Relaxed structures from a DFT study of AlCpI adsorbed on Al-terminated θ-CuAl2(001)

They can include metastable forms and reference structures, such as a clean host or a free molecule. Learned potentials proposed many of the starting structures, and made any amorphous part.

A slab (Al65C5Cu24H5I), relaxed in rev-vdW-DF2 with the first 48 atoms held:
100
Lattice="12.0884 0 0 0 12.0884 0 0 0 25" pbc="T T F"
Al 3.979 0.957 6
Al 10.023 0.957 6
Al 0.957 2.065 6
Al 7.001 2.065 6
Al 5.088 3.979 6
Al 11.132 3.979 6
Al 2.065 5.088 6
Al 8.11 5.088 6
Al 3.979 7.001 6
Al 10.023 7.001 6
Al 0.957 8.11 6
Al 7.001 8.11 6
Al 5.088 10.023 6
Al 11.132 10.023 6
Al 2.065 11.132 6
Al 8.11 11.132 6
Cu 0 0 7.218
Cu 6.044 0 7.218
Cu 3.022 3.022 7.218
Cu 9.066 3.022 7.218
Cu 0 6.044 7.218
Cu 6.044 6.044 7.218
Cu 3.022 9.066 7.218
Cu 9.066 9.066 7.218
Al 2.065 0.957 8.435
Al 8.11 0.957 8.435
Al 5.088 2.065 8.435
Al 11.132 2.065 8.435
Al 0.957 3.979 8.435
Al 7.001 3.979 8.435
Al 3.979 5.088 8.435
Al 10.023 5.088 8.435
Al 2.065 7.001 8.435
Al 8.11 7.001 8.435
Al 5.088 8.11 8.435
Al 11.132 8.11 8.435
Al 0.957 10.023 8.435
Al 7.001 10.023 8.435
Al 3.979 11.132 8.435
Al 10.023 11.132 8.435
Cu 0 0 9.653
Cu 6.044 0 9.653
Cu 3.022 3.022 9.653
Cu 9.066 3.022 9.653
Cu 0 6.044 9.653
Cu 6.044 6.044 9.653
Cu 3.022 9.066 9.653
Cu 9.066 9.066 9.653
Al 3.937 0.904 10.783
Al 9.997 0.933 10.822
Al 0.963 2.078 10.834
Al 6.982 2.083 10.799
Al 5.088 3.967 10.792
Al 11.157 3.972 10.798
Al 2.101 5.1 10.79
Al 8.142 5.086 10.806
Al 3.986 6.998 10.794
Al 10.029 7 10.806
Al 11.149 10.009 10.785
Al 8.101 11.118 10.793
Al 0.982 8.143 10.896
Al 6.948 8.157 10.874
Al 2.042 11.072 10.903
Al 5.059 10.028 10.978
Cu 6.053 0.023 12.08
Cu 12.063 0.094 12.113
Cu 3.002 2.999 12.105
Cu 9.055 3.011 12.117
Cu 6.095 6.011 12.094
Cu 0.019 6.085 12.098
Cu 9.03 9.047 12.12
Cu 3.041 9.04 12.303
Al 8.265 6.854 13.022
Al 2.196 0.829 13.06
Al 8.161 0.921 13.07
Al 5.061 2.063 13.1
Al 11.173 2.192 13.094
Al 6.951 3.9 13.094
Al 0.962 4.017 13.121
Al 4.041 5.001 13.119
Al 11.187 8.209 13.063
Al 10.027 11.112 13.11
Al 10.114 5.024 13.161
Al 2.112 6.772 13.178
Al 4.948 7.79 13.271
Al 0.771 10.282 13.315
Al 7.23 10.277 13.283
Al 4.164 11.181 13.424
Al 2.461 9.111 14.779
C 6.281 9.8 15.005
C 5.758 8.348 15.116
C 4.981 10.626 15.246
H 6.49 7.553 15.322
H 5.167 11.594 15.739
H 7.003 9.976 15.835
C 4.628 8.411 16.017
I 1.153 7.147 16.072
C 4.108 9.711 16.075
H 4.212 7.55 16.543
H 3.473 10.056 16.898

A slab (Al65C5Cu24H5I), relaxed in rev-vdW-DF2 with the first 48 atoms held:
100
Lattice="12.0884 0 0 0 12.0884 0 0 0 25" pbc="T T F"
Al 3.979 0.957 6
Al 10.023 0.957 6
Al 0.957 2.065 6
Al 7.001 2.065 6
Al 5.088 3.979 6
Al 11.132 3.979 6
Al 2.065 5.088 6
Al 8.11 5.088 6
Al 3.979 7.001 6
Al 10.023 7.001 6
Al 0.957 8.11 6
Al 7.001 8.11 6
Al 5.088 10.023 6
Al 11.132 10.023 6
Al 2.065 11.132 6
Al 8.11 11.132 6
Cu 0 0 7.218
Cu 6.044 0 7.218
Cu 3.022 3.022 7.218
Cu 9.066 3.022 7.218
Cu 0 6.044 7.218
Cu 6.044 6.044 7.218
Cu 3.022 9.066 7.218
Cu 9.066 9.066 7.218
Al 2.065 0.957 8.435
Al 8.11 0.957 8.435
Al 5.088 2.065 8.435
Al 11.132 2.065 8.435
Al 0.957 3.979 8.435
Al 7.001 3.979 8.435
Al 3.979 5.088 8.435
Al 10.023 5.088 8.435
Al 2.065 7.001 8.435
Al 8.11 7.001 8.435
Al 5.088 8.11 8.435
Al 11.132 8.11 8.435
Al 0.957 10.023 8.435
Al 7.001 10.023 8.435
Al 3.979 11.132 8.435
Al 10.023 11.132 8.435
Cu 0 0 9.653
Cu 6.044 0 9.653
Cu 3.022 3.022 9.653
Cu 9.066 3.022 9.653
Cu 0 6.044 9.653
Cu 6.044 6.044 9.653
Cu 3.022 9.066 9.653
Cu 9.066 9.066 9.653
Al 3.968 0.947 10.822
Al 10.014 0.944 10.814
Al 0.942 2.076 10.81
Al 6.996 2.092 10.817
Al 5.1 3.982 10.822
Al 11.127 3.981 10.828
Al 2.07 5.105 10.81
Al 8.132 5.124 10.79
Al 3.96 6.996 10.807
Al 0.923 8.119 10.803
Al 7.002 8.112 10.838
Al 5.104 10.01 10.793
Al 11.128 10.001 10.817
Al 2.069 11.137 10.829
Al 8.125 11.14 10.813
Al 10.03 7.012 10.885
Cu 6.05 0.03 12.12
Cu 3.03 3.023 12.126
Cu 9.072 3.032 12.125
Cu 12.071 6.046 12.11
Cu 6.03 6.072 12.12
Cu 2.998 9.073 12.116
Cu 0.002 12.074 12.126
Cu 9.055 9.032 12.152
Al 2.116 0.91 13.094
Al 8.166 0.919 13.089
Al 11.163 2.081 13.099
Al 5.165 2.157 13.083
Al 0.919 3.94 13.075
Al 7.022 4.029 13.13
Al 3.928 5.14 13.099
Al 9.906 5.181 13.09
Al 2.055 6.988 13.095
Al 5.087 8.176 13.077
Al 0.846 9.916 13.058
Al 6.952 10.028 13.088
Al 3.979 11.142 13.112
Al 10.003 11.127 13.117
Al 7.973 7.063 13.304
Al 11.06 8.038 13.355
Al 10.393 6.752 15.544
H 1.249 5.675 15.88
I 7.556 7.571 15.976
H 11.296 3.929 16.114
C 0.343 5.828 16.463
C 11.35 4.915 16.57
C 0.006 7 17.183
H 0.609 7.902 17.251
C 10.337 5.521 17.374
H 9.385 5.076 17.65
C 10.802 6.819 17.75
H 10.257 7.541 18.353

A slab (Al65C5Cu24H5I), relaxed in rev-vdW-DF2 with the first 48 atoms held:
100
Lattice="12.0884 0 0 0 12.0884 0 0 0 25" pbc="T T F"
Al 3.979 0.957 6
Al 10.023 0.957 6
Al 0.957 2.065 6
Al 7.001 2.065 6
Al 5.088 3.979 6
Al 11.132 3.979 6
Al 2.065 5.088 6
Al 8.11 5.088 6
Al 3.979 7.001 6
Al 10.023 7.001 6
Al 0.957 8.11 6
Al 7.001 8.11 6
Al 5.088 10.023 6
Al 11.132 10.023 6
Al 2.065 11.132 6
Al 8.11 11.132 6
Cu 0 0 7.218
Cu 6.044 0 7.218
Cu 3.022 3.022 7.218
Cu 9.066 3.022 7.218
Cu 0 6.044 7.218
Cu 6.044 6.044 7.218
Cu 3.022 9.066 7.218
Cu 9.066 9.066 7.218
Al 2.065 0.957 8.435
Al 8.11 0.957 8.435
Al 5.088 2.065 8.435
Al 11.132 2.065 8.435
Al 0.957 3.979 8.435
Al 7.001 3.979 8.435
Al 3.979 5.088 8.435
Al 10.023 5.088 8.435
Al 2.065 7.001 8.435
Al 8.11 7.001 8.435
Al 5.088 8.11 8.435
Al 11.132 8.11 8.435
Al 0.957 10.023 8.435
Al 7.001 10.023 8.435
Al 3.979 11.132 8.435
Al 10.023 11.132 8.435
Cu 0 0 9.653
Cu 6.044 0 9.653
Cu 3.022 3.022 9.653
Cu 9.066 3.022 9.653
Cu 0 6.044 9.653
Cu 6.044 6.044 9.653
Cu 3.022 9.066 9.653
Cu 9.066 9.066 9.653
Al 6.958 8.137 10.745
Al 3.958 0.941 10.808
Al 10.028 0.954 10.805
Al 0.925 2.095 10.799
Al 6.985 2.072 10.808
Al 5.082 3.973 10.813
Al 8.145 5.143 10.815
Al 3.925 6.954 10.761
Al 0.935 8.107 10.828
Al 5.066 10.023 10.815
Al 11.135 10 10.786
Al 2.057 11.14 10.832
Al 8.129 11.156 10.808
Al 11.153 4.021 10.9
Al 2.006 5.072 10.893
Al 10.045 7.045 10.931
Cu 6.05 0.003 12.118
Cu 3.029 3.017 12.103
Cu 9.059 3.018 12.109
Cu 6.038 6.025 12.112
Cu 2.98 9.113 12.116
Cu 9.012 9.085 12.105
Cu 0.005 12.086 12.096
Cu 12.066 6.132 12.272
Al 6.894 3.862 13.024
Al 0.777 9.909 13.043
Al 6.883 10 13.049
Al 8.185 0.889 13.09
Al 2.062 0.953 13.112
Al 5.057 2.027 13.142
Al 11.176 2.094 13.071
Al 3.903 5.14 13.067
Al 9.822 5.169 13.057
Al 5.009 8.095 13.076
Al 10.054 11.117 13.126
Al 3.932 11.204 13.106
Al 2.167 7.106 13.214
Al 7.754 7.325 13.274
Al 1.101 3.826 13.353
Al 10.896 8.186 13.473
Al 0.272 5.729 14.81
C 9.356 5.556 15.041
C 8.265 6.585 15.293
H 9.108 4.559 15.44
C 10.316 7.702 15.475
H 7.243 6.336 15.595
C 8.882 7.802 15.594
C 10.619 6.194 15.674
H 8.343 8.719 15.845
I 1.944 7.455 16.091
H 10.908 8.422 16.055
H 10.651 5.966 16.763

A slab (Al65C5Cu24H5I), relaxed in rev-vdW-DF2 with the first 48 atoms held:
100
Lattice="12.0884 0 0 0 12.0884 0 0 0 25" pbc="T T F"
Al 3.979 0.957 6
Al 10.023 0.957 6
Al 0.957 2.065 6
Al 7.001 2.065 6
Al 5.088 3.979 6
Al 11.132 3.979 6
Al 2.065 5.088 6
Al 8.11 5.088 6
Al 3.979 7.001 6
Al 10.023 7.001 6
Al 0.957 8.11 6
Al 7.001 8.11 6
Al 5.088 10.023 6
Al 11.132 10.023 6
Al 2.065 11.132 6
Al 8.11 11.132 6
Cu 0 0 7.218
Cu 6.044 0 7.218
Cu 3.022 3.022 7.218
Cu 9.066 3.022 7.218
Cu 0 6.044 7.218
Cu 6.044 6.044 7.218
Cu 3.022 9.066 7.218
Cu 9.066 9.066 7.218
Al 2.065 0.957 8.435
Al 8.11 0.957 8.435
Al 5.088 2.065 8.435
Al 11.132 2.065 8.435
Al 0.957 3.979 8.435
Al 7.001 3.979 8.435
Al 3.979 5.088 8.435
Al 10.023 5.088 8.435
Al 2.065 7.001 8.435
Al 8.11 7.001 8.435
Al 5.088 8.11 8.435
Al 11.132 8.11 8.435
Al 0.957 10.023 8.435
Al 7.001 10.023 8.435
Al 3.979 11.132 8.435
Al 10.023 11.132 8.435
Cu 0 0 9.653
Cu 6.044 0 9.653
Cu 3.022 3.022 9.653
Cu 9.066 3.022 9.653
Cu 0 6.044 9.653
Cu 6.044 6.044 9.653
Cu 3.022 9.066 9.653
Cu 9.066 9.066 9.653
Al 9.989 0.946 10.803
Al 3.979 0.954 10.837
Al 0.938 2.071 10.807
Al 5.111 3.942 10.791
Al 11.136 3.961 10.809
Al 2.078 5.084 10.821
Al 8.106 5.084 10.829
Al 3.974 6.974 10.818
Al 10.008 6.989 10.81
Al 0.946 8.12 10.822
Al 6.993 8.121 10.816
Al 5.103 10.014 10.812
Al 11.135 10.018 10.83
Al 2.081 11.145 10.793
Al 8.105 11.153 10.817
Al 7.008 2.053 10.884
Cu 3.008 2.995 12.119
Cu 9.048 3.018 12.111
Cu 0.009 6.043 12.125
Cu 6.051 6.033 12.126
Cu 3.028 9.036 12.12
Cu 9.068 9.079 12.127
Cu 12.063 12.081 12.116
Cu 6.031 0.034 12.151
Al 2.064 0.891 13.077
Al 11.123 2.081 13.092
Al 0.908 3.928 13.099
Al 6.884 3.882 13.093
Al 4 5.038 13.13
Al 9.991 5.119 13.079
Al 2.144 6.909 13.083
Al 8.146 6.979 13.098
Al 5.144 8.147 13.088
Al 11.182 8.156 13.094
Al 0.957 10.013 13.112
Al 6.98 10.028 13.118
Al 3.929 11.126 13.086
Al 9.911 11.238 13.057
Al 4.951 2.004 13.303
Al 8.034 1.026 13.352
Al 7.367 2.28 15.555
I 4.52 1.504 15.976
H 10.378 3.15 15.951
H 8.47 5.049 16.067
C 9.446 3.083 16.509
C 8.435 4.077 16.555
C 8.998 1.961 17.25
C 7.353 3.573 17.339
H 9.529 1.019 17.365
H 6.429 4.097 17.572
C 7.707 2.256 17.769
H 7.09 1.598 18.375

A slab (Al65C5Cu24H5I), relaxed in rev-vdW-DF2 with the first 48 atoms held:
100
Lattice="12.0884 0 0 0 12.0884 0 0 0 25" pbc="T T F"
Al 3.979 0.957 6
Al 10.023 0.957 6
Al 0.957 2.065 6
Al 7.001 2.065 6
Al 5.088 3.979 6
Al 11.132 3.979 6
Al 2.065 5.088 6
Al 8.11 5.088 6
Al 3.979 7.001 6
Al 10.023 7.001 6
Al 0.957 8.11 6
Al 7.001 8.11 6
Al 5.088 10.023 6
Al 11.132 10.023 6
Al 2.065 11.132 6
Al 8.11 11.132 6
Cu 0 0 7.218
Cu 6.044 0 7.218
Cu 3.022 3.022 7.218
Cu 9.066 3.022 7.218
Cu 0 6.044 7.218
Cu 6.044 6.044 7.218
Cu 3.022 9.066 7.218
Cu 9.066 9.066 7.218
Al 2.065 0.957 8.435
Al 8.11 0.957 8.435
Al 5.088 2.065 8.435
Al 11.132 2.065 8.435
Al 0.957 3.979 8.435
Al 7.001 3.979 8.435
Al 3.979 5.088 8.435
Al 10.023 5.088 8.435
Al 2.065 7.001 8.435
Al 8.11 7.001 8.435
Al 5.088 8.11 8.435
Al 11.132 8.11 8.435
Al 0.957 10.023 8.435
Al 7.001 10.023 8.435
Al 3.979 11.132 8.435
Al 10.023 11.132 8.435
Cu 0 0 9.653
Cu 6.044 0 9.653
Cu 3.022 3.022 9.653
Cu 9.066 3.022 9.653
Cu 0 6.044 9.653
Cu 6.044 6.044 9.653
Cu 3.022 9.066 9.653
Cu 9.066 9.066 9.653
Al 3.941 0.943 10.773
Al 10.037 0.967 10.794
Al 6.99 2.073 10.816
Al 5.093 3.956 10.802
Al 8.136 5.118 10.804
Al 3.926 6.971 10.803
Al 0.957 8.117 10.782
Al 7.003 8.119 10.813
Al 5.093 10.018 10.829
Al 11.169 10.017 10.777
Al 8.149 11.145 10.805
Al 0.951 2.087 10.894
Al 11.143 3.978 10.907
Al 2.009 5.044 10.862
Al 10.049 7.008 10.877
Al 2.041 11.135 10.871
Cu 0.035 0.016 12.088
Cu 3.004 3.006 12.139
Cu 9.05 3.055 12.113
Cu 6.033 6.044 12.112
Cu 9.124 9.077 12.136
Cu 6.083 12.074 12.121
Cu 12.063 6.039 12.18
Cu 2.996 9.11 12.159
Al 3.881 11.332 12.984
Al 8.189 0.891 13.077
Al 5.085 2.044 13.114
Al 6.939 3.933 13.095
Al 3.972 5.143 13.076
Al 8.161 6.952 13.071
Al 2.061 7.058 13.136
Al 5.112 8.141 13.09
Al 11.404 8.356 13.055
Al 6.999 9.963 13.093
Al 10.944 1.894 13.2
Al 10.099 11.128 13.152
Al 9.989 5.084 13.301
Al 1.927 1.113 13.467
Al 1.336 4.333 13.489
Al 1.137 10.341 13.554
Al 0.042 2.94 15.242
C 1.264 11.253 15.431
C 1.689 0.661 15.48
H 2.715 0.794 15.861
H 1.976 10.586 15.96
I 10.248 4.684 16.115
C 12.007 11.254 16.066
H 11.389 10.357 16.16
C 0.648 1.393 16.367
C 11.668 0.377 16.567
H 10.733 0.588 17.092
H 1.061 1.757 17.326
